Relaxed crystal structures

Cu2MgSiSeS3 (Pmn21), relaxed in r2SCAN:
{"group": "Pmn2_1", "cell": {"a": 7.642, "b": 6.446, "c": 6.281}, "sites": [["Cu", "4b", 0.2647, 0.33, 0], ["Mg", "2a", 0, 0.827, 0.986], ["Si", "2a", 0, 0.1745, 0.4755], ["S", "2a", 0, 0.8561, 0.3777], ["Se", "2a", 0, 0.1945, 0.8377], ["S", "4b", 0.2261, 0.3381, 0.3603]]}

Cu2CdSiTe2Se2 (Fmm2), relaxed in r2SCAN:
{"group": "Fmm2", "cell": {"a": 8.38, "b": 8.454, "c": 11.332}, "sites": [["Cu", "8b", 0.25, 0.25, 0], ["Cd", "4a", 0, 0, 0.2287], ["Si", "4a", 0, 0, 0.7294], ["Te", "8c", 0, 0.23, 0.8717], ["Se", "8d", 0.2215, 0, 0.6055]]}

Cu2CdSiTe2Se2 (C2), relaxed in r2SCAN:
{"group": "C2", "cell": {"a": 12.715, "b": 5.948, "c": 5.924, "beta": 116.51}, "sites": [["Cu", "4c", 0.2498, 0, 0.2748], ["Cd", "2a", 0, 0.491, 0], ["Si", "2b", 0, 0.0296, 0.5], ["Te", "4c", 0.1367, 0.7824, 0.8615], ["Se", "4c", 0.1294, 0.2353, 0.4022]]}
